Relaxed structures: Fm-3m PbSe(111) on C2/m Ga4GeO8(20-1)

4 cells of PbSe(111) on 3 of Ga4GeO8(20-1), with [1-10] along [132]; the film is strained by +3.8% and +2.5% in the plane and −4.0% along its normal. The learned potential PET-MAD placed the film on the substrate, for up to three pairs of terminations. DFT then relaxed up to 6 Å on each side of the interface, with the rest of the substrate held and the rest of the film rigid, and the same atoms of each slab alone.

The interface (36 Ga, 9 Ge, 72 O, 28 Pb and 28 Se atoms), relaxed in r2SCAN+rVV10:
173
Lattice="-4.5107 -7.7177 0 4.5107 -7.7177 0 0 0 57.6" pbc="T T F"
O -0.001 -14.334 6.813
O -1.504 -6.616 6.813
O 1.503 -6.616 6.813
Ga -3.007 -6.803 7.692
Ga 0 -6.804 7.692
Ga 3.007 -6.804 7.692
O -3.01 -8.342 8.842
O -0.003 -8.342 8.842
O 3.004 -8.342 8.842
O -3.008 -5.354 9.046
O 0 -5.354 9.046
O 3.007 -5.354 9.046
O -1.505 -10.583 9.167
O 1.502 -10.583 9.167
O -0.002 -2.865 9.167
Ga -0.002 -11.781 9.268
Ga -1.506 -4.063 9.268
Ga 1.501 -4.063 9.268
Ge -1.506 -8.848 9.904
Ge 1.501 -8.848 9.904
Ge -0.003 -1.131 9.904
O -0.002 -14.899 10.729
O -1.505 -7.181 10.729
O 1.502 -7.181 10.729
Ga -3.009 -6.054 10.991
Ga -0.002 -6.055 10.991
Ga 3.005 -6.055 10.991
O 0 -12.323 11.135
O -3.009 -9.399 11.068
O -0.002 -9.399 11.068
O 3.005 -9.399 11.068
O -1.503 -4.606 11.135
O 1.504 -4.606 11.135
Ga 0 -10.81 12.244
Ga -1.504 -3.092 12.244
Ga 1.504 -3.092 12.244
O -3.007 -6.182 12.932
O 0 -6.182 12.932
O 3.007 -6.182 12.932
O -1.504 -10.862 13.264
O 1.504 -10.862 13.264
O 0 -3.144 13.264
Ga 0 -13.988 13.958
Ga -1.504 -6.27 13.958
Ga 1.504 -6.27 13.958
O -1.504 -7.814 14.968
O 1.504 -7.814 14.968
O 0 -0.096 14.968
O 0 -12.497 15.095
O -1.504 -4.779 15.095
O 1.504 -4.779 15.095
Ga -1.504 -11.126 15.19
Ga 1.504 -11.126 15.19
Ga 0 -3.408 15.19
O -3.007 -9.976 15.509
O 0 -9.976 15.509
O 3.007 -9.976 15.509
Ge -3.007 -8.254 16.132
Ge 0 -8.254 16.132
Ge 3.007 -8.254 16.132
O -3.007 -6.532 16.756
O 0 -6.532 16.756
O 3.007 -6.532 16.756
Ga 0 -13.1 17.074
Ga -1.504 -5.382 17.074
Ga 1.504 -5.382 17.074
O -1.504 -11.728 17.169
O 1.504 -11.728 17.169
O 0 -4.011 17.169
O -1.504 -8.694 17.296
O 1.504 -8.694 17.296
O 0 -0.976 17.296
Ga -1.504 -10.237 18.306
Ga 1.504 -10.237 18.306
Ga 0 -2.52 18.306
O 0 -13.363 19
O -1.504 -5.646 19
O 1.504 -5.646 19
O 0 -10.326 19.332
O -1.504 -2.608 19.332
O 1.504 -2.608 19.332
Ga -3.007 -5.717 20.014
Ga 0 -5.717 20.015
Ga 3.007 -5.724 20.012
O -1.502 -11.924 21.13
O 1.503 -11.92 21.138
O 0 -4.204 21.141
O -3.005 -7.13 21.19
O 0.001 -7.128 21.192
O 3.005 -7.13 21.198
Ga 0 -10.474 21.259
Ga -1.504 -2.755 21.27
Ga 1.503 -2.757 21.259
O -1.504 -9.35 21.542
O 0.001 -1.632 21.546
O 1.504 -9.352 21.55
Ge -1.5 -7.669 22.339
Ge -0.005 -15.392 22.35
Ge 1.505 -7.677 22.359
Ga -1.51 -12.473 22.994
Ga 1.504 -12.466 23.003
Ga -0.007 -4.738 23.011
O -0.003 -13.659 23.083
O -1.506 -5.94 23.085
O 1.495 -5.941 23.099
O -0.009 -11.174 23.224
O -1.513 -3.448 23.243
O 1.509 -3.444 23.221
O -3.006 -8.165 23.417
O -0.006 -8.179 23.419
O 3.012 -8.188 23.428
Ga -3.013 -9.7 24.51
Ga 0.006 -9.739 24.515
Ga 3.003 -9.717 24.592
O -1.506 -9.864 25.443
O 0.021 -2.212 25.449
O 1.482 -9.832 25.464
Pb -0.591 -7.766 27.411
Pb 1.643 -3.825 27.424
Se -2.836 -9 28.741
Se -0.626 -5.14 28.761
Se -0.809 -12.755 28.869
Se 1.421 -8.893 28.9
Pb -0.669 -10.254 30.479
Pb 1.582 -6.389 30.468
Pb -2.959 -6.322 30.535
Pb -0.71 -2.512 30.545
Se 1.601 -11.521 32.212
Se 3.847 -7.662 32.219
Se -0.811 -7.588 32.264
Se 1.436 -3.722 32.259
Pb -0.73 -12.756 33.924
Pb -2.985 -8.897 33.924
Pb 1.525 -8.897 33.924
Pb -0.73 -5.038 33.924
Se -0.73 -10.183 35.628
Se -2.985 -6.324 35.628
Se 1.525 -6.324 35.628
Se -0.73 -2.465 35.628
Pb 1.525 -11.469 37.332
Pb -0.73 -7.611 37.332
Pb 3.781 -7.611 37.332
Pb 1.525 -3.752 37.332
Se -0.73 -12.756 39.036
Se -2.985 -8.897 39.036
Se 1.525 -8.897 39.036
Se -0.73 -5.038 39.036
Pb -0.73 -10.183 40.74
Pb -2.985 -6.324 40.74
Pb 1.525 -6.324 40.74
Pb -0.73 -2.465 40.74
Se 1.525 -11.469 42.443
Se -0.73 -7.611 42.443
Se 3.781 -7.611 42.443
Se 1.525 -3.752 42.443
Pb -0.73 -12.756 44.147
Pb -2.985 -8.897 44.147
Pb 1.525 -8.897 44.147
Pb -0.73 -5.038 44.147
Se -0.624 -10.217 45.834
Se 1.632 -6.358 45.834
Se -3.073 -6.265 45.893
Se -0.817 -2.406 45.893
Pb 1.495 -11.429 47.528
Pb 3.751 -7.57 47.528
Pb -0.779 -7.546 47.635
Pb 1.476 -3.688 47.635
Se -2.83 -8.925 49.267
Se -0.574 -5.066 49.267
Se -0.885 -12.64 49.365
Se 1.371 -8.781 49.365
Pb -0.828 -10.086 50.728
Pb 1.427 -6.227 50.728

The strained slab of Fm-3m PbSe(111) alone (28 Pb and 28 Se atoms), relaxed in r2SCAN+rVV10:
56
Lattice="-4.5107 -7.7177 0 4.5107 -7.7177 0 0 0 38.4" pbc="T T F"
Pb -0.614 -7.705 7.56
Pb 1.641 -3.846 7.56
Se -2.85 -8.988 8.873
Se -0.595 -5.13 8.872
Se -0.862 -12.741 8.989
Se 1.393 -8.883 8.989
Pb -0.674 -10.247 10.615
Pb 1.581 -6.388 10.614
Pb -2.944 -6.362 10.73
Pb -0.689 -2.503 10.73
Se 1.597 -11.518 12.349
Se 3.853 -7.659 12.348
Se -0.833 -7.584 12.4
Se 1.423 -3.726 12.4
Pb -0.733 -12.758 14.092
Pb -2.989 -8.899 14.092
Pb 1.522 -8.899 14.092
Pb -0.733 -5.041 14.092
Se -0.733 -10.186 15.796
Se -2.989 -6.327 15.796
Se 1.522 -6.327 15.796
Se -0.733 -2.468 15.796
Pb 1.522 -11.472 17.5
Pb -0.733 -7.613 17.5
Pb 3.777 -7.613 17.5
Pb 1.522 -3.754 17.5
Se -0.733 -12.758 19.204
Se -2.989 -8.899 19.204
Se 1.522 -8.899 19.204
Se -0.733 -5.041 19.204
Pb -0.733 -10.186 20.908
Pb -2.989 -6.327 20.908
Pb 1.522 -6.327 20.908
Pb -0.733 -2.468 20.908
Se 1.522 -11.472 22.612
Se -0.733 -7.613 22.612
Se 3.777 -7.613 22.612
Se 1.522 -3.754 22.612
Pb -0.733 -12.758 24.315
Pb -2.989 -8.899 24.315
Pb 1.522 -8.899 24.315
Pb -0.733 -5.041 24.315
Se -0.627 -10.22 26.002
Se 1.628 -6.361 26.002
Se -3.076 -6.267 26.061
Se -0.82 -2.409 26.061
Pb 1.492 -11.431 27.696
Pb 3.747 -7.572 27.696
Pb -0.782 -7.549 27.804
Pb 1.473 -3.69 27.804
Se -2.833 -8.927 29.435
Se -0.578 -5.068 29.435
Se -0.888 -12.642 29.533
Se 1.367 -8.784 29.533
Pb -0.831 -10.089 30.897
Pb 1.424 -6.23 30.897
